Relaxed structures: F-43m GaP(111)A on R-3 BiI3(0001)

4 cells of GaP(111)A on 1 of BiI3(0001), with [1-10] along [1-210]; the film is strained by −1.7% and −1.7% in the plane and +0.9% along its normal. The learned potential PET-MAD placed the film on the substrate, for up to three pairs of terminations. DFT then relaxed up to 6 Å on each side of the interface, with the rest of the substrate held and the rest of the film rigid, and the same atoms of each slab alone.

The interface (6 Bi, 32 Ga, 18 I and 32 P atoms), relaxed in r2SCAN+rVV10:
88
Lattice="7.5586 0 0 -3.7793 6.5459 0 0 0 57.6" pbc="T T F"
I 1.249 2.19 7.207
I -2.507 4.368 7.209
I 1.258 6.533 7.208
Bi 0.002 4.367 9.004
Bi -3.778 6.545 9.002
I -1.242 2.172 10.802
I 2.523 4.38 10.802
I -1.276 6.534 10.807
I 5.023 0.017 14.085
I 1.283 2.187 14.085
I 5.032 4.341 14.085
Bi 3.779 2.182 15.9
Bi 0 4.364 15.879
I -1.252 2.204 17.693
I 2.496 4.359 17.693
I -1.244 6.528 17.693
I 1.321 2.182 20.93
I -2.211 4.345 21.059
I 1.237 6.317 21.078
Bi 3.709 1.85 22.778
Bi -3.36 6.498 22.759
P 1.866 1.248 24.562
I 0.04 4.444 24.661
I 5.848 1.115 24.861
I 3.783 4.284 24.868
Ga 2.063 0.899 26.898
Ga 0.142 4.212 27.178
Ga 5.84 0.991 27.472
Ga 3.956 4.248 27.473
P 0.26 2.032 27.994
P 3.856 2.012 28.035
P -1.686 5.369 28.033
P 2.005 5.313 28.095
Ga 0.184 2.058 30.364
Ga 3.914 2.05 30.4
Ga -1.728 5.347 30.391
Ga 2.034 5.332 30.437
P -1.728 3.145 31.174
P 2.045 3.151 31.226
P -3.622 6.429 31.207
P 0.149 6.426 31.229
Ga -1.734 3.151 33.563
Ga 2.045 3.151 33.563
Ga -3.623 6.424 33.563
Ga 0.156 6.424 33.563
P 2.045 0.969 34.376
P 5.824 0.969 34.376
P 0.155 4.242 34.376
P 3.935 4.242 34.376
Ga 2.045 0.969 36.729
Ga 5.825 0.969 36.729
Ga 0.156 4.242 36.729
Ga 3.935 4.242 36.729
P 0.155 2.059 37.542
P 3.935 2.059 37.542
P -1.734 5.332 37.542
P 2.045 5.332 37.542
Ga 0.156 2.06 39.894
Ga 3.935 2.06 39.894
Ga -1.734 5.333 39.894
Ga 2.045 5.333 39.894
P -1.734 3.151 40.707
P 2.045 3.151 40.707
P -3.624 6.423 40.707
P 0.155 6.423 40.707
Ga -1.734 3.151 43.06
Ga 2.045 3.151 43.06
Ga -3.623 6.424 43.06
Ga 0.156 6.424 43.06
P 2.045 0.969 43.873
P 5.824 0.969 43.873
P 0.155 4.242 43.873
P 3.935 4.242 43.873
Ga 2.044 0.974 46.229
Ga 5.824 0.958 46.23
Ga 0.167 4.255 46.229
Ga 3.919 4.256 46.229
P 0.135 2.075 47.046
P 3.952 2.075 47.044
P -1.736 5.316 47.045
P 2.042 5.337 47.022
Ga 0.507 1.86 49.37
Ga 3.582 1.864 49.368
Ga 2.042 5.339 49.375
Ga -1.739 5.739 49.37
P 2.042 3.215 50.405
P -3.679 6.399 50.41
P 0.204 6.4 50.405

The strained slab of F-43m GaP(111)A alone (32 Ga and 32 P atoms), relaxed in r2SCAN+rVV10:
64
Lattice="7.5586 0 0 -3.7793 6.5459 0 0 0 38.4" pbc="T T F"
P 0.161 2.054 6.71
Ga 1.735 1.146 8.39
Ga 6.143 1.146 8.388
Ga 0.16 3.873 8.389
Ga 3.939 4.238 8.886
P 3.939 1.968 9.073
P -1.653 5.372 9.073
P 1.972 5.372 9.072
P 0.159 2.055 9.839
Ga 3.939 2.028 11.53
Ga -1.706 5.343 11.53
Ga 2.026 5.342 11.529
Ga 0.159 2.056 12.05
P 0.16 6.419 12.416
P -1.797 3.185 12.482
P 2.115 3.185 12.481
P -3.62 6.343 12.481
Ga -1.73 3.146 14.82
Ga 2.049 3.146 14.82
Ga -3.62 6.419 14.82
Ga 0.16 6.419 14.82
P 2.049 0.964 15.633
P 5.828 0.964 15.633
P 0.159 4.237 15.633
P 3.938 4.237 15.633
Ga 2.049 0.964 17.985
Ga 5.829 0.964 17.985
Ga 0.16 4.237 17.985
Ga 3.939 4.237 17.985
P 0.159 2.055 18.798
P 3.938 2.055 18.798
P -1.73 5.328 18.798
P 2.049 5.328 18.798
Ga 0.16 2.055 21.151
Ga 3.939 2.055 21.151
Ga -1.73 5.328 21.151
Ga 2.049 5.328 21.151
P -1.73 3.146 21.964
P 2.049 3.146 21.964
P -3.62 6.419 21.964
P 0.159 6.419 21.964
Ga -1.73 3.146 24.316
Ga 2.049 3.146 24.316
Ga -3.62 6.419 24.316
Ga 0.16 6.419 24.316
P 2.049 0.964 25.129
P 5.828 0.964 25.129
P 0.159 4.237 25.129
P 3.938 4.237 25.129
Ga 2.047 0.969 27.485
Ga 5.827 0.953 27.486
Ga 0.171 4.25 27.486
Ga 3.923 4.251 27.486
P 0.139 2.07 28.303
P 3.956 2.07 28.301
P -1.733 5.311 28.302
P 2.046 5.333 28.278
Ga 0.51 1.855 30.626
Ga 3.586 1.859 30.624
Ga 2.046 5.334 30.631
Ga -1.735 5.735 30.627
P 2.046 3.21 31.662
P -3.676 6.394 31.666
P 0.208 6.395 31.661

The interface (6 Bi, 32 Ga, 18 I and 32 P atoms), relaxed in r2SCAN+rVV10:
88
Lattice="7.5586 0 0 -3.7793 6.5459 0 0 0 57.6" pbc="T T F"
I 1.249 2.19 6.743
I -2.507 4.368 6.745
I 1.258 6.533 6.744
Bi 0.002 4.367 8.539
Bi -3.778 6.545 8.538
I -1.242 2.172 10.337
I 2.523 4.38 10.338
I -1.276 6.534 10.343
I 5.023 0.017 13.621
I 1.283 2.187 13.621
I 5.032 4.341 13.621
Bi 3.779 2.182 15.435
Bi 0 4.364 15.414
I -1.252 2.204 17.229
I 2.496 4.359 17.229
I -1.244 6.528 17.229
I 5.033 0.031 20.487
I 1.196 2.245 20.481
I -2.521 4.467 20.487
Bi -0.024 0.067 22.256
Bi 3.75 2.248 22.256
I 2.502 0.14 24.088
I 6.217 2.235 24.081
I 2.542 4.4 24.089
Ga 1.684 1.211 27.372
Ga 5.744 1.271 27.359
Ga 3.662 4.752 27.363
P -0.04 2.692 27.498
P -1.754 5.509 27.502
P 1.547 5.584 27.489
P 3.696 2.41 27.567
Ga -0.06 2.425 29.876
Ga -1.975 5.661 29.879
Ga 1.787 5.698 29.87
Ga 3.698 2.411 29.965
P -0.085 0.232 30.715
P 3.681 0.219 30.735
P -1.955 3.494 30.736
P 1.808 3.524 30.735
Ga -0.08 0.229 33.079
Ga 3.699 0.229 33.079
Ga -1.97 3.502 33.079
Ga 1.809 3.502 33.079
P 1.809 1.32 33.892
P 5.588 1.32 33.892
P -0.081 4.593 33.892
P 3.699 4.593 33.892
Ga 1.809 1.32 36.245
Ga 5.588 1.32 36.245
Ga -0.08 4.593 36.245
Ga 3.699 4.593 36.245
P -0.081 2.411 37.057
P 3.698 2.411 37.057
P -1.971 5.684 37.057
P 1.809 5.684 37.057
Ga -0.08 2.411 39.41
Ga 3.699 2.411 39.41
Ga -1.97 5.684 39.41
Ga 1.809 5.684 39.41
P -0.081 0.229 40.223
P 3.699 0.229 40.223
P -1.971 3.502 40.223
P 1.809 3.502 40.223
Ga -0.08 0.229 42.576
Ga 3.699 0.229 42.576
Ga -1.97 3.502 42.576
Ga 1.809 3.502 42.576
P 1.809 1.32 43.389
P 5.588 1.32 43.389
P -0.081 4.593 43.389
P 3.699 4.593 43.389
Ga 1.737 1.291 45.742
Ga 5.669 1.284 45.744
Ga 3.701 4.683 45.736
Ga -0.078 4.6 45.8
P 3.692 2.425 46.223
P -0.076 2.428 46.656
P -1.972 5.691 46.661
P 1.815 5.683 46.654
Ga 3.68 2.411 48.426
Ga -0.092 2.269 49.103
Ga 1.924 5.746 49.098
Ga -2.106 5.758 49.102
P 3.685 0.334 49.684
P 1.889 3.437 49.703
P 5.472 3.447 49.68
P -0.099 0.231 50.14
Ga 3.718 2.399 50.906

The strained slab of F-43m GaP(111)A alone (32 Ga and 32 P atoms), relaxed in r2SCAN+rVV10:
64
Lattice="7.5586 0 0 -3.7793 6.5459 0 0 0 38.4" pbc="T T F"
Ga 1.667 1.253 7.465
Ga 5.731 1.254 7.463
P -0.081 2.704 7.536
Ga 3.699 4.774 7.463
P -1.728 5.56 7.534
P 1.569 5.562 7.535
P 3.699 2.427 7.63
Ga -0.08 2.438 9.923
Ga -1.96 5.693 9.922
Ga 1.8 5.694 9.923
Ga 3.699 2.426 10.03
P -0.08 0.244 10.769
P 3.699 0.232 10.789
P -1.958 3.524 10.789
P 1.799 3.524 10.789
Ga -0.082 0.243 13.132
Ga 3.697 0.243 13.132
Ga -1.972 3.516 13.132
Ga 1.808 3.516 13.132
P 1.807 1.333 13.945
P 5.587 1.333 13.945
P -0.082 4.606 13.945
P 3.697 4.606 13.945
Ga 1.808 1.334 16.298
Ga 5.587 1.334 16.298
Ga -0.082 4.607 16.298
Ga 3.697 4.607 16.298
P -0.082 2.424 17.111
P 3.697 2.424 17.111
P -1.972 5.697 17.111
P 1.807 5.697 17.111
Ga -0.082 2.425 19.463
Ga 3.697 2.425 19.463
Ga -1.972 5.697 19.463
Ga 1.808 5.697 19.463
P -0.082 0.242 20.276
P 3.697 0.242 20.276
P -1.972 3.515 20.276
P 1.807 3.515 20.276
Ga -0.082 0.243 22.629
Ga 3.697 0.243 22.629
Ga -1.972 3.516 22.629
Ga 1.808 3.516 22.629
P 1.807 1.333 23.442
P 5.587 1.333 23.442
P -0.082 4.606 23.442
P 3.697 4.606 23.442
Ga 1.735 1.304 25.795
Ga 5.668 1.298 25.798
Ga 3.7 4.697 25.789
Ga -0.08 4.614 25.853
P 3.69 2.439 26.276
P -0.078 2.441 26.709
P -1.974 5.705 26.714
P 1.814 5.697 26.707
Ga 3.678 2.425 28.48
Ga -0.094 2.283 29.156
Ga -2.107 5.771 29.155
Ga 1.923 5.76 29.151
P 3.684 0.347 29.737
P 5.471 3.46 29.733
P 1.887 3.451 29.756
P -0.1 0.245 30.193
Ga 3.716 2.412 30.959
